Relaxed surfaces of K2ReHfO6 (P-6m2)

Miller indices refer to the conventional cell with roughly a = 5.7 Å, c = 9.8 Å. A slab's termination, or an adsorbate's site, needn't be the most stable one. Unless it was free, the lattice is the bulk crystal's, which may come from another functional.

A (10-12) slab (6 Hf, 12 K, 36 O and 6 Re atoms), relaxed in r2SCAN+rVV10 with the first 22 atoms held:
60
Lattice="5.8365 0 0 0 13.8745 0 0 0 25.946" pbc="T T F"
O 1.565 7.167 11.242
O 4.271 7.167 11.242
Re 2.918 8.569 11.592
O 1.549 9.829 11.779
O 4.287 9.829 11.779
O 1.369 3.113 12.014
O 4.467 3.113 12.014
Hf 0 11.281 12.018
O 1.306 12.768 12.499
O 4.531 12.768 12.499
K 2.918 5.281 13.015
O 0 5.192 13.099
Re 0 3.221 13.283
K 2.918 1.015 13.396
O 2.918 8.102 13.403
O 0 1.385 13.638
K 0 8.32 13.788
O 0 11.12 14.048
Hf 0 13.156 14.012
K 2.918 10.991 14.169
O 1.353 3.485 14.704
O 4.483 3.485 14.704
O 4.417 13.77 7.594
O 4.836 11.049 7.718
Re 5.494 12.516 8.322
O 1.275 13.449 8.406
K 5.759 4.334 8.451
O 1.401 6.548 8.492
O 4.108 6.603 8.54
Hf 2.856 0.928 8.654
O 1.665 2.49 8.98
O 4.214 2.428 9.097
K 5.673 8.758 9.292
Re 2.726 6.66 9.582
O 2.82 8.621 9.657
O 0.07 11.748 9.998
O 2.807 4.996 10.276
Hf 2.935 2.95 10.532
K 2.865 11.988 10.489
O 2.882 0.821 10.597
K 0.016 0.891 10.796
Re 0.005 4.9 15.072
O 1.427 6.245 15.286
O 4.436 6.286 15.289
O 4.115 13.408 15.348
Hf 2.911 7.529 15.387
O 1.475 13.241 15.576
O 1.52 9.16 15.979
O 4.175 9.284 16.015
K 0.015 1.704 16.512
K 5.814 11.275 16.642
K 2.908 4.135 16.725
O 5.81 4.522 16.849
Re 3.015 13.373 16.809
Hf 2.813 9.583 17.294
O 2.487 1.062 17.357
K 5.808 7.174 17.471
O 2.498 11.658 17.455
O 2.883 7.658 17.672
O 4.446 13.242 17.856
